Relaxed structures from a DFT study of interstitial H near the interface of Al2O3 on Si(001)

They can include metastable forms and reference structures, such as a clean host or a free molecule. Learned potentials proposed many of the starting structures, and made any amorphous part.

A periodic cell (Al54H5O93Si104, charge +1), relaxed in r2SCAN:
256
Lattice="10.8885 0 0 0 10.8885 0 0.0498 0.3116 31.9149" pbc="T T T"
O 1.452 4.263 0.038
O 4.04 7.126 0.109
Si 8.614 2.832 0.392
Si 5.992 10.377 0.443
Si 0.283 5.36 0.501
Si 5.098 5.938 0.525
Si 7.744 8.75 0.624
Si 10.723 0.463 0.662
Si 2.561 3.202 0.681
Si 3.053 8.293 0.707
H 7.925 1.991 1.538
Si 1.39 7.013 1.81
Si 6.789 6.983 1.839
Si 9.644 4.28 1.919
Si 9.466 9.739 1.867
Si 6.604 1.184 1.984
Si 1.44 1.562 1.954
Si 4.077 4.369 1.976
Si 4.322 9.7 2.034
Si 5.432 2.875 3.204
Si 8.174 5.614 3.18
Si 0.004 8.342 3.166
Si 2.823 0.165 3.251
Si 10.883 2.84 3.324
Si 2.675 5.669 3.315
Si 8.142 0.081 3.398
Si 5.525 8.253 3.391
Si 4.11 1.536 4.645
Si 6.843 4.218 4.561
Si 9.544 6.973 4.572
Si 1.393 9.679 4.557
Si 9.516 1.502 4.677
Si 1.357 4.249 4.651
Si 4.076 6.954 4.684
Si 6.843 9.598 4.764
Si 0.038 0.13 5.961
Si 5.464 0.154 6.016
Si 2.732 2.882 5.997
Si 8.17 2.89 5.998
Si 5.467 5.56 5.961
Si 10.887 5.616 5.98
Si 2.724 8.339 5.99
Si 8.231 8.263 6.053
Si 1.374 1.498 7.346
Si 4.112 4.227 7.341
Si 6.829 1.518 7.371
Si 9.539 4.248 7.352
Si 6.823 6.906 7.361
Si 1.378 6.965 7.35
Si 4.084 9.681 7.362
Si 9.59 9.669 7.356
Si 2.725 0.139 8.721
Si 8.217 0.143 8.704
Si 5.456 2.88 8.713
Si 10.896 2.862 8.701
Si 2.758 5.593 8.694
Si 8.186 5.578 8.735
Si 0.039 8.324 8.723
Si 5.461 8.301 8.7
Si 4.098 1.506 10.046
Si 1.384 4.229 10.04
Si 6.848 9.662 10.049
Si 9.551 1.502 10.103
Si 6.829 4.218 10.087
Si 4.116 6.936 10.082
Si 9.548 6.978 10.062
Si 1.376 9.67 10.109
Si 5.502 0.172 11.373
Si 2.725 2.845 11.395
Si 0.026 5.61 11.38
Si 2.743 8.287 11.435
Si 8.193 8.315 11.448
Si 10.899 0.134 11.488
Si 8.158 2.847 11.458
Si 5.518 5.605 11.454
Si 4.144 4.169 12.703
Si 9.523 4.285 12.72
Si 4.167 9.68 12.684
Si 1.388 1.513 12.818
Si 1.363 6.926 12.795
Si 6.812 1.471 12.85
Si 6.888 6.959 12.865
Si 9.503 9.673 12.864
Si 2.805 5.511 14.017
Si 10.829 2.935 14.067
Si 5.513 8.415 14.112
Si 2.838 10.983 14.07
Si 5.431 2.852 14.175
Si 8.256 5.564 14.24
Si 10.859 8.267 14.181
Si 8.134 11.025 14.29
Si 4.132 6.966 15.266
Si 1.429 4.183 15.374
Si 1.418 9.668 15.381
Si 9.484 1.651 15.528
Si 6.807 4.186 15.544
Si 4.087 1.46 15.567
Si 9.582 6.93 15.7
Si 6.751 9.669 15.73
Si 0.442 0.599 16.428
Si 2.149 2.273 16.577
Si 2.659 8.133 16.625
Si 5.665 5.894 16.653
Si 0.508 5.796 16.771
Si 7.941 2.723 17.045
Si 7.956 8.084 17.041
Si 5.582 0.42 17.102
O 1.561 7.011 17.175
O 6.835 6.885 17.304
O 6.956 1.375 17.512
H 4.859 5.355 17.765
O 3.598 8.716 17.79
H 0.127 0.31 17.856
O 2.206 2.346 18.238
O 0.429 5.024 18.213
O 8.506 8.743 18.404
O 8.279 3.347 18.472
O 5.191 0.362 18.739
Al 1.083 3.619 19.249
Al 1.623 0.845 19.287
O 1.517 10.021 19.268
Al 7.027 0.883 19.41
Al 3.748 8.268 19.45
O 8.789 0.61 19.597
O 2.528 4.669 19.57
O 5.451 7.625 19.581
O 0.355 2.048 19.684
Al 1.186 6.043 19.746
O 5.455 4.694 19.818
O 7.943 5.62 19.851
Al 8.657 9.639 19.933
Al 6.281 6.166 20.005
O 2.269 7.47 20
Al 7.628 3.783 20.14
O 10.711 7.201 20.086
O 6.589 2.291 20.319
Al 0.875 8.776 20.344
O 6.916 10.169 20.331
Al 4.446 11.083 20.425
O 2.903 1.04 20.509
Al 9.837 1.604 20.623
Al 3.931 4.424 20.556
O 0.322 4.67 20.587
Al 9.138 6.639 20.693
O 4.296 9.387 20.713
O 10.189 9.629 20.795
Al 6.041 8.7 20.975
O 8.1 8.114 21.083
O 9.08 3.139 21.155
O 4.152 3.035 21.616
O 6.126 6.631 21.764
O 5.232 0.729 21.934
O 10.621 0.932 22.041
O 6.943 4.06 22.049
O 3.429 5.492 21.989
Al 2.842 1.897 22.058
Al 5.864 2.499 22.06
Al 10.447 4.442 22.139
O 1.398 9.207 22.101
O 9.101 5.698 22.226
O 1.556 3.102 22.395
Al 10.668 10.035 22.506
Al 4.672 6.468 22.731
O 6.241 9.133 22.742
O 7.379 1.67 22.909
Al 8.228 8.449 22.882
Al 6.687 10.929 22.904
Al 8.341 3.119 22.964
Al 2.195 4.645 22.966
O 0.738 5.601 23.053
Al 7.244 5.58 23.083
O 10.017 8.307 23.172
O 2.198 0.873 23.322
O 4.005 7.963 23.254
O 8.372 10.22 23.257
O 10.086 3.175 23.439
Al 2.448 8.762 23.395
Al 0.45 1.816 23.493
Al 10.924 6.992 23.932
O 5.303 2.738 23.958
O 5.511 5.582 23.97
O 7.683 7.149 23.952
O 10.785 10.81 24.242
O 7.967 4.352 24.304
Al 5.005 9.172 24.27
O 3.01 4.16 24.441
O 5.755 10.823 24.501
O 1.487 7.832 24.563
Al 4.781 4.218 24.695
O 3.216 9.737 24.734
Al 9.168 10.482 24.834
Al 2.16 0.432 25.069
Al 5.099 1.424 25.073
O 1.057 2.054 25.286
O 10.278 6.16 25.35
Al 8.888 5.071 25.58
Al 7.428 7.683 25.633
O 5.741 8.29 25.641
O 3.467 1.565 25.673
O 8.589 9.046 25.708
Al 2.347 3.139 25.827
O 8.595 0.61 26.192
Al 2.038 8.452 26.172
O 7.748 6.11 26.447
O 1.458 10.228 26.432
O 5.904 2.022 26.55
O 4.545 4.36 26.477
O 1.872 4.887 26.61
O 3.5 7.439 26.738
O 9.881 4.238 26.813
Al 0.3 5.765 26.902
Al 3.437 5.711 27.04
Al 7.38 1.373 27.166
O 0.83 7.533 27.172
Al 5.213 8.115 27.403
Al 8.258 9.757 27.362
O 2.791 2.881 27.696
Al 4.765 2.879 27.661
O 7.267 8.305 27.69
Al 0.429 10.881 27.717
Al 9.679 2.994 27.987
O 9.967 9.741 27.972
O 7.975 2.645 28.191
Al 7.635 6.606 28.169
O 7.073 10.894 28.211
O 10.645 1.546 28.314
O 5.682 6.551 28.265
O 4.683 9.427 28.358
O 9.453 6.917 28.539
Al 10.679 8.147 28.477
O 0.521 5.248 28.678
O 4.47 1.363 28.764
Al 1.929 4.216 28.752
O 3.344 5.29 28.822
Al 2.742 1.554 28.922
O 1.814 10.965 28.925
O 5.622 3.783 28.965
Al 5.467 10.753 29.079
O 7.983 5.234 29.299
Al 5.015 5.411 29.408
Al 7.299 3.649 29.524
Al 9.836 5.436 29.599
O 9.915 3.523 29.69
O 1.687 2.731 29.842
O 0.606 8.574 29.891
Al 10.918 2.091 30.123
Al 1.427 9.954 30.356
O 5.686 10.898 30.812
O 0.402 0.442 31.013
O 5.521 5.565 31.037
O 7.547 3.187 31.186
O 10.284 6.022 31.171
H 8.199 8.685 31.152
H 3.424 2.877 31.525
O 2.636 9.667 31.51
O 9.871 2.063 31.853

A periodic cell (Al54H5O93Si104, net moment 1 μB), relaxed in r2SCAN:
256
Lattice="10.8885 0 0 0 10.8885 0 0.0498 0.3116 31.9149" pbc="T T T"
O 1.473 4.233 0.047
O 4.046 7.102 0.125
H 7.969 5.905 0.272
Si 0.256 5.283 0.525
Si 5.081 5.887 0.502
Si 5.99 10.449 0.499
Si 8.373 2.591 0.553
Si 7.749 8.827 0.59
Si 10.697 0.443 0.688
Si 2.582 3.179 0.706
Si 3.042 8.252 0.725
Si 7.169 6.663 1.303
Si 6.865 1.353 1.845
Si 1.382 6.96 1.812
Si 9.587 4.159 1.896
Si 9.491 9.711 1.893
Si 1.442 1.544 1.961
Si 4.104 4.346 2.002
Si 4.315 9.679 2.001
Si 2.845 0.156 3.245
Si 5.519 2.849 3.162
Si 8.217 5.601 3.168
Si 0.034 8.32 3.174
Si 0.03 2.85 3.33
Si 2.706 5.665 3.321
Si 8.212 0.158 3.353
Si 5.515 8.339 3.442
Si 6.857 4.236 4.545
Si 4.16 1.544 4.605
Si 9.558 6.973 4.567
Si 1.418 9.676 4.556
Si 9.574 1.514 4.692
Si 1.388 4.253 4.656
Si 4.112 6.959 4.682
Si 6.903 9.668 4.729
Si 0.073 0.131 5.972
Si 5.492 0.176 6.006
Si 2.776 2.882 5.977
Si 8.198 2.909 5.982
Si 0.018 5.621 5.977
Si 5.496 5.567 5.961
Si 2.748 8.344 5.99
Si 8.254 8.292 6.028
Si 1.417 1.504 7.338
Si 4.136 4.234 7.335
Si 9.562 4.255 7.349
Si 6.85 6.929 7.345
Si 1.397 6.971 7.348
Si 4.117 9.69 7.349
Si 6.857 1.539 7.363
Si 9.613 9.676 7.354
Si 2.758 0.145 8.717
Si 8.238 0.155 8.696
Si 0.036 2.867 8.691
Si 5.481 2.893 8.71
Si 2.777 5.597 8.688
Si 8.21 5.595 8.724
Si 0.058 8.33 8.723
Si 5.485 8.311 8.693
Si 4.124 1.515 10.044
Si 1.404 4.234 10.036
Si 6.869 9.673 10.043
Si 9.574 1.511 10.094
Si 6.852 4.234 10.08
Si 4.136 6.944 10.073
Si 9.568 6.986 10.062
Si 1.399 9.679 10.102
Si 5.522 0.179 11.372
Si 2.744 2.851 11.392
Si 8.178 2.857 11.449
Si 0.044 5.614 11.378
Si 5.534 5.614 11.45
Si 2.762 8.294 11.43
Si 8.21 8.324 11.445
Si 0.029 0.141 11.482
Si 4.161 4.177 12.7
Si 9.54 4.291 12.718
Si 4.183 9.687 12.681
Si 1.403 1.52 12.815
Si 6.831 1.482 12.845
Si 1.38 6.932 12.791
Si 6.902 6.967 12.862
Si 9.52 9.682 12.86
Si 2.819 5.516 14.016
Si 10.841 2.939 14.066
Si 5.525 8.42 14.11
Si 2.851 10.989 14.067
Si 5.445 2.858 14.173
Si 8.268 5.569 14.236
Si 10.873 8.273 14.175
Si 8.147 0.143 14.287
Si 4.143 6.971 15.267
Si 1.44 4.188 15.373
Si 1.43 9.672 15.376
Si 9.493 1.656 15.531
Si 6.821 4.191 15.544
Si 4.095 1.468 15.566
Si 9.592 6.938 15.694
Si 6.761 9.677 15.727
Si 0.453 0.602 16.423
Si 2.155 2.279 16.579
Si 2.665 8.135 16.624
Si 5.677 5.899 16.651
Si 0.512 5.8 16.765
Si 7.965 8.091 17.037
Si 5.582 0.423 17.102
Si 7.946 2.723 17.051
O 1.566 7.013 17.171
O 6.843 6.895 17.3
O 6.955 1.378 17.517
H 4.877 5.357 17.767
O 3.592 8.718 17.799
H 0.139 0.311 17.85
O 2.195 2.348 18.243
O 0.422 5.029 18.208
O 8.51 8.744 18.405
O 8.281 3.344 18.48
O 5.182 0.365 18.739
Al 1.607 0.844 19.287
Al 1.06 3.62 19.25
O 1.497 10.019 19.276
Al 7.015 0.878 19.414
Al 3.734 8.259 19.456
O 8.776 0.603 19.604
O 2.504 4.665 19.583
O 5.436 7.614 19.59
O 0.337 2.045 19.68
O 5.427 4.689 19.821
Al 1.164 6.042 19.75
O 7.924 5.612 19.859
Al 8.643 9.63 19.939
Al 6.261 6.153 20.023
O 2.251 7.467 20.002
Al 7.623 3.774 20.149
O 10.692 7.2 20.092
O 6.577 2.288 20.318
O 6.902 10.157 20.324
Al 0.858 8.774 20.354
Al 4.43 11.081 20.425
O 2.885 1.036 20.513
Al 9.826 1.596 20.629
Al 3.909 4.418 20.565
O 0.284 4.672 20.578
Al 9.123 6.628 20.705
O 4.282 9.384 20.71
O 10.171 9.622 20.804
Al 6.027 8.696 20.978
O 8.08 8.103 21.09
O 9.069 3.13 21.163
O 4.133 3.026 21.621
O 6.104 6.617 21.777
O 5.224 0.721 21.928
O 10.611 0.923 22.043
O 3.408 5.49 21.991
Al 2.812 1.899 22.06
Al 5.849 2.49 22.065
O 6.927 4.05 22.051
Al 10.435 4.426 22.144
O 1.38 9.204 22.11
O 9.084 5.685 22.233
O 1.52 3.105 22.367
Al 10.642 10.026 22.517
Al 4.651 6.459 22.745
O 6.221 9.126 22.744
O 7.368 1.659 22.904
Al 8.206 8.437 22.895
Al 6.67 10.92 22.911
Al 8.325 3.109 22.973
Al 2.173 4.636 22.961
O 0.72 5.596 23.054
Al 7.222 5.568 23.096
O 9.996 8.294 23.176
O 2.18 0.885 23.335
O 3.982 7.954 23.264
O 8.355 10.21 23.256
O 10.069 3.162 23.447
Al 2.428 8.761 23.41
Al 0.427 1.799 23.509
Al 10.902 6.98 23.945
O 5.294 2.716 23.959
O 5.485 5.56 23.977
O 7.653 7.138 23.962
O 10.755 10.807 24.245
O 7.945 4.337 24.307
Al 4.983 9.166 24.28
O 2.995 4.108 24.405
O 5.738 10.815 24.503
O 1.462 7.833 24.573
Al 4.751 4.191 24.694
O 3.204 9.751 24.724
Al 9.139 10.476 24.843
Al 2.149 0.437 25.09
Al 5.08 1.411 25.086
O 1.041 2.047 25.292
O 10.24 6.149 25.352
Al 8.862 5.05 25.592
O 5.711 8.279 25.65
O 3.453 1.57 25.705
Al 7.4 7.669 25.652
O 8.555 9.038 25.703
Al 2.311 3.158 25.841
O 8.564 0.601 26.193
Al 1.998 8.432 26.196
O 7.716 6.085 26.448
O 1.438 10.215 26.439
O 4.477 4.329 26.47
O 1.834 4.91 26.501
O 5.885 2.009 26.554
O 3.468 7.429 26.75
O 9.863 4.208 26.805
Al 0.275 5.732 26.899
Al 3.365 5.692 27.03
Al 7.359 1.364 27.181
O 0.797 7.509 27.177
Al 5.182 8.098 27.419
Al 8.229 9.743 27.368
Al 4.717 2.844 27.656
O 2.712 2.886 27.729
O 7.253 8.278 27.681
Al 0.409 10.85 27.748
Al 9.675 2.969 27.997
O 9.938 9.711 27.963
O 7.965 2.636 28.187
Al 7.614 6.578 28.175
O 7.048 10.879 28.217
O 10.62 1.511 28.339
O 5.658 6.534 28.264
O 4.682 9.412 28.387
O 9.438 6.875 28.534
Al 10.646 8.119 28.485
O 0.514 5.205 28.659
O 4.423 1.341 28.758
O 3.296 5.27 28.807
Al 2.696 1.533 28.944
O 5.6 3.757 28.923
Al 1.9 4.177 28.881
O 1.797 10.929 28.938
Al 5.449 10.746 29.122
O 7.957 5.215 29.302
Al 4.975 5.371 29.373
Al 7.273 3.629 29.531
Al 9.818 5.397 29.615
O 9.912 3.506 29.685
O 1.65 2.681 29.906
O 0.578 8.569 29.883
Al 10.851 2.065 30.185
Al 1.403 9.933 30.383
O 5.687 10.93 30.845
O 0.391 0.42 31.039
O 5.388 5.46 31.013
O 10.352 6.002 31.146
H 8.269 8.986 31.088
O 7.54 3.163 31.157
H 3.45 2.862 31.547
O 2.621 9.616 31.515
O 9.791 1.99 31.89

A periodic cell (Al54H5O93Si104, net moment 1 μB), relaxed in r2SCAN:
256
Lattice="10.8885 0 0 0 10.8885 0 0.0498 0.3116 31.9149" pbc="T T T"
O 1.432 4.245 0.007
O 4.068 7.012 -0.002
Si 0.222 5.293 0.526
Si 6.009 10.427 0.487
Si 8.339 2.62 0.565
Si 3.07 8.201 0.644
Si 7.731 8.763 0.628
Si 10.628 0.472 0.671
Si 2.528 3.184 0.681
Si 5.082 5.936 0.711
Si 6.859 1.337 1.827
Si 1.392 6.954 1.778
Si 1.393 1.546 1.938
Si 9.568 4.16 1.888
Si 6.831 6.993 1.883
Si 9.489 9.699 1.867
Si 4.056 4.299 2.029
Si 4.304 9.647 1.958
Si 0.034 8.306 3.143
Si 2.827 0.14 3.186
Si 5.499 2.811 3.158
Si 8.212 5.579 3.179
Si 8.204 0.134 3.33
Si 10.891 2.849 3.325
Si 2.681 5.666 3.324
Si 5.526 8.278 3.384
Si 6.843 4.205 4.544
Si 1.409 9.669 4.531
Si 4.129 1.511 4.596
Si 9.565 6.958 4.565
Si 9.556 1.492 4.681
Si 1.365 4.243 4.662
Si 4.097 6.954 4.681
Si 6.875 9.655 4.713
Si 5.483 5.553 5.949
Si 0.063 0.118 5.956
Si 5.468 0.157 5.995
Si 2.763 2.861 5.967
Si 8.186 2.88 5.978
Si 10.894 5.615 5.987
Si 2.734 8.336 5.975
Si 8.243 8.28 6.008
Si 1.402 1.491 7.328
Si 4.126 4.215 7.322
Si 9.549 4.236 7.342
Si 6.843 6.916 7.329
Si 1.391 6.963 7.342
Si 4.099 9.677 7.344
Si 9.602 9.663 7.337
Si 6.84 1.514 7.352
Si 2.746 0.136 8.709
Si 8.23 0.14 8.686
Si 0.022 2.85 8.685
Si 5.471 2.877 8.699
Si 2.772 5.585 8.677
Si 8.2 5.583 8.713
Si 0.048 8.319 8.712
Si 5.474 8.295 8.681
Si 4.114 1.503 10.039
Si 1.395 4.223 10.028
Si 6.859 9.659 10.035
Si 9.563 1.497 10.092
Si 6.842 4.222 10.072
Si 4.13 6.93 10.068
Si 9.56 6.974 10.053
Si 1.388 9.67 10.098
Si 5.516 0.169 11.364
Si 2.737 2.842 11.385
Si 8.171 2.848 11.442
Si 0.038 5.605 11.369
Si 5.528 5.604 11.443
Si 2.755 8.285 11.42
Si 8.203 8.314 11.437
Si 0.021 0.131 11.478
Si 4.154 4.169 12.695
Si 9.534 4.283 12.712
Si 4.177 9.678 12.674
Si 1.398 1.512 12.81
Si 6.825 1.473 12.838
Si 1.374 6.925 12.783
Si 6.897 6.958 12.855
Si 9.513 9.671 12.855
Si 2.816 5.512 14.011
Si 10.838 2.935 14.063
Si 5.521 8.413 14.106
Si 2.848 10.981 14.064
Si 5.442 2.852 14.167
Si 8.267 5.564 14.233
Si 10.869 8.266 14.174
Si 8.145 0.139 14.284
Si 4.141 6.965 15.266
Si 1.436 4.187 15.371
Si 1.428 9.665 15.377
Si 9.494 1.651 15.53
Si 6.817 4.189 15.539
Si 4.095 1.463 15.562
Si 9.589 6.933 15.698
Si 6.76 9.671 15.725
Si 0.459 0.602 16.423
Si 2.158 2.281 16.572
Si 2.665 8.13 16.624
Si 5.677 5.896 16.652
Si 0.514 5.798 16.768
Si 7.947 2.726 17.043
Si 7.962 8.089 17.041
Si 5.586 0.421 17.096
O 1.57 7.009 17.19
O 6.839 6.892 17.318
O 6.959 1.378 17.518
H 4.878 5.354 17.768
O 3.594 8.719 17.799
H 0.157 0.324 17.859
O 2.2 2.355 18.24
O 0.428 5.03 18.219
O 8.505 8.746 18.414
O 8.272 3.346 18.479
O 5.192 0.369 18.742
Al 1.083 3.624 19.247
Al 1.618 0.852 19.28
O 1.52 10.025 19.29
Al 7.022 0.892 19.405
Al 3.735 8.28 19.458
O 8.786 0.616 19.606
O 2.526 4.676 19.579
O 5.439 7.632 19.603
O 0.355 2.055 19.697
Al 1.179 6.049 19.741
O 5.451 4.696 19.834
O 7.934 5.625 19.858
Al 8.652 9.646 19.937
Al 6.272 6.173 20.013
O 2.262 7.474 20.015
Al 7.616 3.786 20.139
O 10.704 7.206 20.092
O 6.581 2.292 20.328
O 6.911 10.179 20.34
Al 4.444 0.209 20.423
Al 0.87 8.778 20.354
O 2.899 1.053 20.511
Al 9.832 1.613 20.628
Al 3.924 4.431 20.567
O 0.322 4.676 20.594
Al 9.128 6.647 20.694
O 4.288 9.402 20.718
O 10.184 9.633 20.806
Al 6.03 8.718 20.98
O 8.089 8.119 21.091
O 9.069 3.146 21.16
O 4.146 3.042 21.629
O 6.119 6.623 21.779
O 5.22 0.737 21.944
O 3.42 5.495 22.005
O 10.608 0.941 22.056
Al 2.839 1.9 22.063
Al 5.856 2.505 22.07
O 6.933 4.062 22.061
Al 10.438 4.458 22.142
O 1.392 9.208 22.114
O 9.092 5.708 22.228
O 1.553 3.106 22.407
Al 10.665 10.041 22.513
Al 4.665 6.469 22.746
O 6.229 9.141 22.752
O 7.369 1.678 22.922
Al 8.222 8.452 22.888
Al 6.676 10.937 22.916
Al 8.333 3.126 22.967
Al 2.188 4.649 22.984
O 0.729 5.606 23.071
Al 7.231 5.584 23.087
O 10.009 8.312 23.183
O 2.189 0.884 23.332
O 3.997 7.965 23.267
O 8.365 10.225 23.257
O 10.079 3.189 23.439
Al 2.44 8.765 23.41
Al 0.448 1.84 23.491
Al 10.919 7.001 23.949
O 5.286 2.741 23.979
O 5.499 5.582 23.99
O 7.67 7.153 23.956
O 7.962 4.361 24.308
Al 4.992 9.179 24.281
O 10.792 10.798 24.252
O 3.002 4.157 24.457
O 5.735 10.832 24.511
O 1.484 7.835 24.582
Al 4.769 4.221 24.724
O 3.204 9.744 24.744
Al 9.168 10.473 24.831
Al 2.122 0.436 25.08
Al 5.053 1.424 25.085
O 1.029 2.07 25.292
O 10.257 6.194 25.369
Al 8.878 5.091 25.581
Al 7.408 7.687 25.635
O 3.426 1.571 25.695
O 5.722 8.294 25.655
O 8.568 9.046 25.703
Al 2.319 3.152 25.853
O 8.575 0.611 26.164
Al 2.035 8.454 26.194
O 7.715 6.109 26.449
O 1.446 10.225 26.446
O 4.532 4.37 26.514
O 5.857 2.016 26.562
O 1.858 4.912 26.595
O 9.894 4.248 26.787
O 3.499 7.438 26.778
Al 0.286 5.769 26.923
Al 7.352 1.366 27.126
Al 3.402 5.708 27.07
O 0.838 7.533 27.197
Al 5.205 8.133 27.43
Al 8.242 9.768 27.357
O 2.762 2.9 27.738
Al 4.749 2.876 27.701
O 7.259 8.311 27.689
Al 0.425 10.863 27.748
Al 9.703 2.97 27.923
O 9.947 9.733 27.951
O 7.984 2.657 28.09
Al 7.638 6.622 28.168
O 7.063 10.909 28.201
O 10.624 1.526 28.314
O 5.683 6.585 28.345
O 4.689 9.459 28.365
O 9.466 6.886 28.493
Al 10.659 8.149 28.479
O 0.515 5.219 28.695
O 4.437 1.379 28.799
Al 1.917 4.202 28.856
O 3.357 5.268 28.873
O 1.802 10.949 28.942
Al 2.7 1.553 28.96
O 5.679 3.777 28.98
Al 5.466 10.776 29.118
O 7.951 5.273 29.306
Al 5.044 5.378 29.406
Al 7.423 3.624 29.476
O 9.807 3.512 29.635
Al 9.818 5.426 29.609
O 1.606 2.71 29.867
O 0.533 8.605 29.904
Al 10.812 2.086 30.167
Al 1.39 9.958 30.392
O 5.736 10.939 30.826
O 0.381 0.456 31.027
O 5.599 5.417 31.145
O 7.452 3.386 31.204
O 10.271 6.007 31.166
H 8.184 8.661 31.161
H 6.243 4.676 31.336
O 2.678 9.561 31.416
H 3.412 2.908 31.504
O 9.703 2 31.787
